Relaxed structures from a DFT study of Mg on Ga's site at the threading mixed (a+c) dislocation in GaN (P63mc)

They can include metastable forms and reference structures, such as a clean host or a free molecule. Learned potentials proposed many of the starting structures, and made any amorphous part.

The host after the guest has left (336 Ga and 336 N atoms), relaxed in r2SCAN:
672
Lattice="19.2073 -19.3712 2.4399 18.9034 19.3712 -3.2153 0 0 10.3674" pbc="T T T"
N 16.96 11.986 -1.867
N 21.72 9.214 -1.758
N 20.174 11.983 -1.751
N 23.341 11.994 -1.78
N 15.487 14.825 -1.82
N 18.729 14.766 -1.662
Ga 13.679 10.158 -1.553
N 21.922 14.762 -1.634
Ga 28.089 7.429 -1.451
N 17.452 17.57 -1.455
N 20.626 17.536 -1.439
Ga 16.898 10.113 -1.272
Ga 26.464 10.16 -1.345
Ga 15.342 12.936 -1.322
Ga 24.935 7.427 -1.158
Ga 23.308 10.16 -1.16
Ga 24.942 12.916 -1.174
Ga 26.667 4.728 -1.062
Ga 18.557 7.349 -1.13
Ga 21.771 7.389 -1.064
Ga 20.121 10.133 -1.138
Ga 18.575 12.897 -1.128
Ga 21.776 12.908 -1.083
Ga 17.153 15.698 -1.009
Ga 20.352 4.615 -0.895
Ga 23.539 4.649 -0.908
Ga 20.357 15.673 -0.941
Ga 28.61 2.054 -0.761
Ga 35.301 0.992 -0.665
Ga 25.463 1.909 -0.66
Ga 19.078 18.455 -0.727
Ga 32.084 1.386 -0.609
Ga 19.148 1.826 -0.611
Ga 22.308 1.867 -0.611
Ga 30.337 -0.595 -0.524
N 32.61 4.927 -0.49
Ga 21.066 -0.924 -0.285
Ga 24.227 -0.892 -0.309
Ga 27.372 -0.823 -0.332
N 7.072 4.639 -0.286
Ga 34.133 3.822 -0.19
Ga 12.85 0.542 -0.121
N 10.349 4.573 -0.113
N 8.858 7.39 -0.066
Ga 26.216 -3.643 0.027
Ga 9.878 0.845 0.032
Ga 3.556 0.922 0.04
Ga 6.725 0.915 0.035
N 31.308 -4.41 0.113
Ga 31.22 3.666 0.13
N 10.522 10.197 0.096
Ga 29.481 -3.581 0.238
N 12.119 7.318 0.219
Ga 16.797 -3.789 0.318
Ga 5.433 3.696 0.254
Ga 8.647 3.664 0.328
N 13.716 4.406 0.405
Ga 7.203 6.466 0.448
N 13.724 10.171 0.42
N 28.029 7.434 0.488
Ga 11.923 3.575 0.558
Ga 10.425 6.41 0.638
N 15.333 7.278 0.595
N 26.418 10.176 0.597
N 15.377 12.956 0.646
Ga 31.274 -6.303 0.721
N 12.202 -4.761 0.728
N 16.922 10.116 0.693
Ga 15.402 -6.573 0.831
N 18.576 7.328 0.834
N 24.923 7.411 0.788
N 20.123 10.132 0.819
N 23.29 10.164 0.791
N 18.575 12.913 0.832
N 24.898 12.945 0.774
N 10.643 -7.429 0.894
N 17.139 4.505 0.938
N 26.647 4.681 0.876
N 21.777 7.374 0.891
Ga 12.082 9.199 0.865
N 21.753 12.926 0.871
N 33.494 -1.687 0.983
N 23.548 4.623 1.044
Ga 13.674 6.285 1.019
Ga 29.669 6.638 1.02
N 17.132 15.722 0.952
N 20.323 15.703 1.015
N 20.379 4.583 1.065
N 29.832 4.737 1.055
Ga 28.031 9.268 1.088
Ga 13.695 12.047 1.069
Ga 13.846 -4.053 1.185
Ga 33.135 -3.558 1.232
N 28.63 1.971 1.186
Ga 15.279 9.17 1.191
N 19.038 18.493 1.226
N 7.556 -7.391 1.253
Ga 12.277 -6.571 1.338
N 9.223 -4.66 1.273
N 35.342 1.035 1.296
N 19.176 1.783 1.348
N 22.34 1.836 1.346
N 25.497 1.874 1.298
N 30.294 -0.593 1.415
N 32.232 1.253 1.368
N 16.017 1.637 1.36
Ga 16.958 6.4 1.412
Ga 26.533 6.527 1.377
Ga 18.515 9.198 1.412
Ga 24.889 9.25 1.371
Ga 16.936 11.976 1.35
Ga 15.452 14.788 1.393
Ga 10.702 -9.227 1.523
N 6.159 -4.607 1.501
Ga 28.191 3.775 1.542
Ga 23.388 6.481 1.55
Ga 21.724 9.226 1.472
Ga 20.159 11.977 1.474
Ga 23.342 11.994 1.453
N 11.201 -1.978 1.567
N 24.249 -0.926 1.646
N 27.371 -0.874 1.618
Ga 15.618 3.508 1.598
Ga 20.201 6.452 1.565
Ga 18.701 14.744 1.559
Ga 21.901 14.748 1.595
N 8.055 -1.846 1.685
N 14.768 -1.358 1.708
N 17.912 -1.051 1.728
N 21.09 -0.961 1.672
Ga 35.137 -0.851 1.72
Ga 25.156 3.733 1.721
Ga 9.165 -6.496 1.791
N 4.892 -1.831 1.757
N 12.833 0.571 1.808
Ga 18.822 3.655 1.757
Ga 22.012 3.7 1.791
N 34.052 3.881 1.754
Ga 17.424 17.534 1.767
Ga 20.596 17.514 1.788
Ga 10.828 -3.815 1.853
N 23.038 -3.712 1.949
Ga 32.123 -0.631 1.869
N 19.882 -3.743 2.022
N 26.243 -3.686 1.989
N 3.584 0.945 1.996
N 6.75 0.942 1.99
N 9.893 0.885 1.983
Ga 27.14 0.999 2.01
Ga 30.325 1.366 1.981
N 23.059 -14.726 2.11
Ga 7.763 -3.703 2.138
Ga 17.676 0.834 2.113
Ga 20.812 0.913 2.092
Ga 23.97 0.947 2.068
Ga 33.828 2.009 2.084
N 19.889 -14.718 2.166
N 24.821 -11.973 2.244
N 21.626 -6.485 2.185
N 24.817 -6.466 2.17
N 29.511 -3.591 2.187
N 5.456 3.721 2.212
N 30.745 4.142 2.161
N 16.776 -14.643 2.328
N 21.623 -11.979 2.253
N 20.094 -9.24 2.346
N 23.267 -9.227 2.253
N 26.484 -9.207 2.316
N 28.056 -6.416 2.323
N 16.776 -3.871 2.255
Ga 4.627 -3.69 2.255
Ga 29.04 -1.702 2.347
Ga 14.655 0.581 2.255
N 8.678 3.7 2.291
N 18.47 -11.957 2.403
N 18.481 -6.523 2.367
Ga 19.562 -1.879 2.445
Ga 22.722 -1.842 2.392
Ga 25.881 -1.807 2.388
Ga 12.882 -1.4 2.411
Ga 9.703 -0.999 2.387
Ga 6.515 -0.927 2.449
N 7.226 6.486 2.408
Ga 19.59 -18.446 2.503
Ga 16.398 -2.025 2.535
Ga 3.341 -0.921 2.481
N 11.956 3.596 2.516
N 16.946 -9.226 2.602
Ga 32.524 4.78 2.623
N 10.461 6.428 2.605
Ga 21.46 -15.683 2.705
N 15.341 -11.876 2.705
N 31.341 -6.308 2.698
Ga 21.496 -4.622 2.69
Ga 24.671 -4.592 2.67
Ga 11.561 1.701 2.716
Ga 2.031 1.849 2.716
Ga 8.379 1.819 2.723
Ga 5.202 1.852 2.703
Ga 18.316 -15.67 2.8
Ga 23.213 -12.91 2.84
Ga 23.237 -7.375 2.84
N 15.342 -6.539 2.769
Ga 27.927 -4.516 2.797
N 12.117 9.192 2.837
Ga 20.051 -12.917 2.916
Ga 21.692 -10.154 2.925
Ga 24.87 -10.131 2.905
Ga 20.09 -7.406 2.943
Ga 26.44 -7.338 2.899
Ga 18.394 -4.672 2.858
Ga 7.089 4.612 2.935
Ga 28.082 -10.12 3.033
N 13.787 -9.21 3.008
N 13.725 -3.764 3.002
N 13.737 6.296 2.997
N 29.522 6.668 2.958
N 27.956 9.283 3.031
N 13.719 12.059 3.042
Ga 16.92 -12.869 3.127
Ga 18.549 -10.154 3.098
Ga 29.678 -7.284 3.136
Ga 10.354 4.53 3.099
Ga 8.845 7.375 3.15
N 12.178 -11.853 3.202
Ga 16.974 -7.418 3.228
N 33.116 -3.551 3.188
N 15.31 9.167 3.163
N 12.21 -6.51 3.278
Ga 15.32 -4.702 3.329
Ga 31.359 -4.44 3.347
N 26.458 6.496 3.323
N 24.854 9.238 3.319
Ga 10.487 10.187 3.308
N 16.958 11.988 3.317
Ga 15.424 -10.108 3.429
N 16.984 6.379 3.378
Ga 12.078 7.295 3.429
N 18.53 9.193 3.373
N 21.715 9.216 3.425
N 20.172 11.984 3.432
N 23.338 11.998 3.403
N 15.484 14.831 3.364
Ga 13.827 -12.746 3.541
N 10.631 -9.187 3.461
N 15.546 3.522 3.534
N 28.081 3.742 3.456
N 20.188 6.428 3.522
N 23.345 6.45 3.501
N 18.728 14.766 3.522
N 21.92 14.764 3.55
Ga 13.759 4.419 3.644
Ga 29.587 4.877 3.609
Ga 13.678 10.159 3.631
Ga 13.842 -7.419 3.669
N 9.1 -6.453 3.733
N 35.1 -0.819 3.673
N 18.776 3.624 3.715
N 21.955 3.657 3.745
N 25.073 3.683 3.67
N 20.626 17.536 3.744
N 17.452 17.57 3.726
N 10.732 -3.73 3.788
N 32.069 -0.608 3.808
Ga 15.298 7.288 3.805
Ga 28.013 7.519 3.761
Ga 26.442 10.19 3.841
Ga 12.27 -10.074 3.875
N 30.304 1.392 3.937
Ga 16.896 10.115 3.911
Ga 15.341 12.94 3.863
Ga 12.35 -4.711 3.974
N 20.76 0.864 4.045
N 23.912 0.895 4.023
N 27.09 0.966 3.969
N 33.834 2.079 4.029
Ga 24.912 7.433 4.023
Ga 20.117 10.134 4.046
Ga 23.299 10.164 4.024
Ga 24.933 12.928 4.011
Ga 10.707 -7.398 4.141
N 7.696 -3.654 4.084
N 17.627 0.794 4.062
Ga 26.599 4.725 4.136
Ga 18.552 7.35 4.053
Ga 21.762 7.391 4.12
Ga 18.574 12.898 4.056
Ga 21.773 12.91 4.101
N 4.578 -3.653 4.206
Ga 33.467 -1.748 4.209
N 14.618 0.555 4.188
Ga 17.09 4.557 4.15
Ga 17.154 15.699 4.176
Ga 20.356 15.674 4.243
N 22.67 -1.892 4.347
N 25.832 -1.856 4.344
N 28.961 -1.768 4.296
N 12.826 -1.322 4.347
N 9.643 -0.947 4.347
Ga 20.342 4.615 4.288
Ga 23.511 4.65 4.279
N 19.511 -1.933 4.4
N 3.292 -0.882 4.435
N 6.458 -0.881 4.405
Ga 28.593 2.084 4.42
N 19.617 -18.417 4.46
Ga 7.58 -7.385 4.491
Ga 9.251 -4.68 4.516
N 16.395 -2.103 4.486
Ga 35.329 0.974 4.53
Ga 32.219 1.218 4.541
Ga 25.465 1.907 4.518
Ga 19.078 18.454 4.457
N 21.446 -4.662 4.642
N 24.643 -4.625 4.629
Ga 15.991 1.715 4.582
Ga 19.147 1.826 4.572
Ga 22.308 1.866 4.572
N 32.494 4.759 4.6
N 21.472 -15.658 4.66
Ga 6.151 -4.62 4.736
Ga 30.323 -0.545 4.669
N 11.498 1.784 4.674
N 1.988 1.888 4.67
N 5.161 1.891 4.658
N 8.34 1.866 4.679
N 18.3 -15.634 4.753
N 23.222 -12.892 4.794
N 23.217 -7.39 4.794
N 18.318 -4.729 4.802
N 27.917 -4.559 4.767
Ga 11.148 -2.063 4.8
N 20.042 -12.9 4.866
N 21.678 -10.151 4.876
N 24.876 -10.127 4.862
N 20.045 -7.425 4.891
N 26.444 -7.351 4.862
Ga 8.022 -1.877 4.911
Ga 14.738 -1.276 4.946
Ga 21.065 -0.925 4.899
Ga 24.224 -0.894 4.876
Ga 27.362 -0.821 4.857
Ga 34.124 3.796 4.94
N 7.071 4.639 4.897
N 18.513 -10.155 5.043
N 28.106 -10.119 4.999
Ga 4.862 -1.851 4.985
Ga 17.89 -0.99 4.951
N 16.888 -12.851 5.071
N 29.714 -7.299 5.11
Ga 12.85 0.542 5.062
N 10.348 4.573 5.07
N 8.857 7.39 5.117
Ga 18.075 -17.502 5.211
N 16.904 -7.45 5.17
Ga 23.014 -3.681 5.176
Ga 26.215 -3.642 5.212
Ga 9.878 0.845 5.215
Ga 3.558 0.921 5.224
Ga 6.725 0.915 5.219
Ga 23.088 -14.753 5.339
N 15.204 -4.791 5.266
N 31.308 -4.406 5.292
Ga 19.868 -3.706 5.256
N 10.522 10.198 5.28
Ga 19.922 -14.755 5.398
N 15.361 -10.125 5.371
Ga 21.625 -6.462 5.418
Ga 24.8 -6.438 5.397
Ga 29.492 -3.575 5.425
Ga 5.432 3.696 5.437
N 12.118 7.318 5.403
N 13.741 -12.739 5.483
Ga 21.648 -11.993 5.486
Ga 24.829 -11.982 5.469
Ga 23.271 -9.219 5.483
Ga 26.47 -9.2 5.538
Ga 28.021 -6.391 5.541
Ga 16.799 -3.787 5.502
Ga 8.647 3.665 5.512
N 29.558 4.824 5.531
Ga 16.797 -14.699 5.569
Ga 18.511 -11.986 5.638
Ga 20.117 -9.237 5.583
N 13.769 -7.447 5.609
Ga 18.502 -6.499 5.609
N 13.714 4.407 5.588
Ga 7.203 6.466 5.631
N 13.723 10.172 5.604
Ga 11.923 3.575 5.741
N 27.991 7.485 5.697
N 12.2 -10.079 5.815
Ga 16.99 -9.248 5.847
Ga 31.213 4.019 5.776
Ga 10.425 6.41 5.822
N 15.332 7.279 5.779
N 26.412 10.19 5.787
N 15.377 12.96 5.83
Ga 31.274 -6.299 5.905
N 12.204 -4.751 5.912
N 16.921 10.118 5.877
Ga 15.401 -11.943 5.954
Ga 15.405 -6.565 6.014
N 18.573 7.329 6.017
N 24.904 7.42 5.969
Ga 12.082 9.199 6.048
N 20.12 10.134 6.003
N 23.285 10.168 5.974
N 18.574 12.915 6.016
N 24.895 12.951 5.96
N 10.639 -7.409 6.08
N 17.137 4.504 6.121
N 26.607 4.696 6.08
Ga 29.636 6.635 6.106
N 21.771 7.375 6.075
N 21.752 12.929 6.055
N 17.133 15.726 6.136
Ga 13.853 -9.234 6.248
N 33.493 -1.674 6.168
N 20.373 4.583 6.249
N 23.535 4.625 6.231
Ga 13.674 6.285 6.203
N 20.323 15.704 6.199
Ga 28.027 9.296 6.292
Ga 13.696 12.048 6.252
N 7.545 -7.37 6.434
Ga 13.848 -4.043 6.371
Ga 33.138 -3.547 6.426
N 28.632 2.02 6.372
Ga 15.279 9.17 6.374
N 19.041 18.495 6.41
Ga 12.281 -11.853 6.476
Ga 12.278 -6.562 6.522
N 9.222 -4.651 6.457
N 35.339 1.031 6.487
N 32.225 1.293 6.471
N 16.017 1.636 6.544
N 19.176 1.783 6.532
N 22.34 1.836 6.529
N 25.498 1.877 6.476
Ga 16.935 11.977 6.534
N 30.305 -0.598 6.581
Ga 16.957 6.4 6.596
Ga 26.512 6.547 6.563
Ga 18.514 9.198 6.596
Ga 24.884 9.256 6.555
Ga 23.34 11.997 6.637
Ga 15.451 14.794 6.577
Ga 10.687 -9.207 6.702
N 6.155 -4.599 6.684
Ga 28.208 3.843 6.651
Ga 20.197 6.452 6.749
Ga 23.38 6.484 6.736
Ga 21.721 9.228 6.656
Ga 20.158 11.978 6.659
Ga 18.701 14.746 6.743
N 11.2 -1.974 6.751
N 24.251 -0.925 6.831
N 27.381 -0.86 6.809
Ga 15.618 3.507 6.783
Ga 21.9 14.75 6.779
N 4.891 -1.828 6.94
N 8.054 -1.842 6.868
N 14.766 -1.361 6.892
N 17.911 -1.053 6.912
N 21.09 -0.963 6.856
Ga 35.141 -0.851 6.909
Ga 18.82 3.654 6.942
Ga 25.141 3.732 6.911
N 34.142 3.878 6.881
Ga 9.159 -6.486 6.975
Ga 10.828 -3.811 7.037
N 12.834 0.573 6.991
Ga 22.006 3.7 6.976
Ga 17.427 17.539 6.953
Ga 20.597 17.516 6.972
N 23.038 -3.712 7.133
Ga 32.124 -0.61 7.065
N 18.035 -17.457 7.166
N 19.88 -3.746 7.207
N 26.245 -3.681 7.173
N 3.585 0.945 7.179
N 6.75 0.943 7.174
N 9.894 0.887 7.167
Ga 27.149 1.019 7.198
Ga 30.329 1.364 7.162
N 19.885 -14.72 7.347
N 23.058 -14.726 7.293
Ga 7.761 -3.698 7.322
Ga 17.676 0.832 7.297
Ga 20.812 0.911 7.275
Ga 23.973 0.947 7.25
Ga 33.814 2.028 7.27
N 21.622 -11.98 7.437
N 24.821 -11.973 7.427
N 23.266 -9.227 7.437
N 21.625 -6.486 7.369
N 24.817 -6.464 7.354
N 16.776 -3.873 7.439
Ga 4.625 -3.685 7.439
N 29.512 -3.587 7.368
Ga 14.655 0.581 7.438
N 5.46 3.721 7.395
N 16.765 -14.649 7.508
N 20.091 -9.243 7.529
N 26.484 -9.206 7.499
N 28.056 -6.414 7.505
Ga 29.05 -1.695 7.539
N 8.679 3.7 7.474
N 18.466 -11.963 7.584
N 18.477 -6.53 7.552
Ga 19.562 -1.881 7.629
Ga 22.723 -1.842 7.577
Ga 25.886 -1.8 7.572
Ga 12.879 -1.395 7.594
Ga 9.702 -0.997 7.571
Ga 6.514 -0.925 7.633
N 31.202 3.694 7.585
N 7.227 6.486 7.591
Ga 19.596 -18.449 7.688
Ga 16.397 -2.028 7.72
Ga 3.34 -0.92 7.665
N 11.957 3.597 7.699
N 16.936 -9.245 7.789
N 10.462 6.428 7.788
Ga 21.46 -15.683 7.887
N 15.328 -11.928 7.895
N 31.341 -6.306 7.883
Ga 21.496 -4.622 7.874
Ga 24.672 -4.59 7.853
Ga 11.561 1.702 7.9
Ga 2.032 1.849 7.9
Ga 8.379 1.82 7.906
Ga 5.202 1.852 7.887
Ga 18.314 -15.673 7.981
Ga 23.213 -12.91 8.023
Ga 23.237 -7.375 8.024
N 15.344 -6.544 7.952
Ga 18.393 -4.677 8.042
Ga 27.929 -4.513 7.982
Ga 32.746 4.733 7.965
N 12.118 9.191 8.021
Ga 20.051 -12.919 8.099
Ga 21.692 -10.155 8.109
Ga 24.87 -10.131 8.088
Ga 20.09 -7.408 8.128
Ga 26.441 -7.337 8.082
Ga 7.091 4.613 8.119
N 29.595 6.498 8.065
Ga 28.082 -10.119 8.216
N 13.79 -9.218 8.189
N 13.729 -3.768 8.19
N 13.739 6.295 8.181
N 27.99 9.227 8.231
N 13.72 12.057 8.226
Ga 16.93 -12.884 8.318
Ga 18.549 -10.16 8.282
Ga 29.678 -7.282 8.32
Ga 10.355 4.53 8.283
Ga 8.846 7.374 8.334
N 15.312 9.167 8.347
N 12.214 -11.861 8.407
Ga 16.97 -7.431 8.412
N 33.115 -3.542 8.376
N 12.215 -6.513 8.462
Ga 15.321 -4.708 8.513
Ga 31.363 -4.437 8.534
Ga 29.89 4.668 8.55
N 26.479 6.492 8.502
N 24.863 9.231 8.501
Ga 10.488 10.185 8.492
Ga 15.412 -10.136 8.611
N 10.638 -9.193 8.644
N 16.987 6.379 8.562
Ga 12.079 7.294 8.613
N 18.533 9.192 8.557
Ga 13.824 -12.819 8.7
N 15.549 3.522 8.719
N 28.231 3.807 8.676
N 20.195 6.428 8.707
N 23.361 6.45 8.687
Ga 13.761 4.419 8.829
Ga 13.846 -7.426 8.853
N 9.104 -6.453 8.918
N 35.111 -0.81 8.859
N 18.783 3.625 8.9
N 21.972 3.661 8.931
N 25.121 3.69 8.857
N 10.734 -3.73 8.972
N 32.098 -0.552 8.994
Ga 15.3 7.287 8.989
Ga 12.28 -10.078 9.068
N 30.171 1.177 9.053
Ga 12.351 -4.714 9.157
N 17.628 0.794 9.246
N 20.76 0.865 9.229
N 23.91 0.9 9.205
N 27.074 0.98 9.151
N 33.811 2.108 9.219
Ga 10.711 -7.4 9.322
N 7.697 -3.653 9.268
Ga 17.094 4.557 9.335
N 4.577 -3.65 9.391
Ga 33.47 -1.713 9.395
N 14.619 0.555 9.371
N 22.672 -1.89 9.531
N 25.836 -1.853 9.526
N 28.962 -1.819 9.498
N 12.826 -1.322 9.53
N 9.644 -0.947 9.531
N 19.618 -18.419 9.644
N 19.512 -1.932 9.583
N 3.293 -0.881 9.619
N 6.459 -0.881 9.589
Ga 7.577 -7.375 9.678
Ga 9.253 -4.68 9.7
N 16.394 -2.104 9.671
N 21.484 -15.659 9.841
N 21.446 -4.661 9.826
N 24.642 -4.624 9.813
Ga 15.991 1.715 9.766
N 5.161 1.891 9.842
N 18.337 -15.64 9.93
Ga 6.15 -4.616 9.921
N 11.499 1.784 9.858
N 1.986 1.889 9.854
N 8.34 1.867 9.863
N 20.05 -12.899 10.049
N 23.225 -12.892 9.977
N 24.876 -10.128 10.046
N 23.218 -7.389 9.978
N 26.442 -7.355 10.045
N 18.318 -4.73 9.986
N 27.91 -4.573 9.951
Ga 11.149 -2.063 9.984
N 21.68 -10.15 10.059
N 20.046 -7.424 10.074
Ga 8.022 -1.877 10.095
Ga 14.738 -1.277 10.13
Ga 17.89 -0.991 10.134
N 18.517 -10.153 10.227
N 28.107 -10.12 10.182
Ga 4.862 -1.85 10.169
N 16.909 -12.851 10.259
N 29.714 -7.301 10.293
Ga 18.076 -17.503 10.398
N 16.904 -7.453 10.353
Ga 19.868 -3.705 10.439
Ga 23.014 -3.68 10.36
Ga 23.094 -14.753 10.522
N 15.363 -10.133 10.548
N 15.204 -4.798 10.45
Ga 19.941 -14.754 10.583
N 13.776 -12.809 10.635
Ga 21.625 -6.461 10.601
Ga 24.8 -6.438 10.58
Ga 16.849 -14.704 10.746
Ga 21.653 -11.991 10.67
Ga 24.831 -11.982 10.653
Ga 23.273 -9.219 10.666
Ga 26.47 -9.202 10.722
Ga 28.019 -6.397 10.725
Ga 18.523 -11.981 10.826
Ga 20.119 -9.235 10.767
N 13.767 -7.462 10.793
Ga 18.501 -6.5 10.792
N 12.209 -10.121 11.004
Ga 16.991 -9.251 11.028
Ga 15.407 -11.949 11.132
Ga 13.854 -9.251 11.436
Ga 12.306 -11.917 11.628
N 18.03 -17.452 12.351
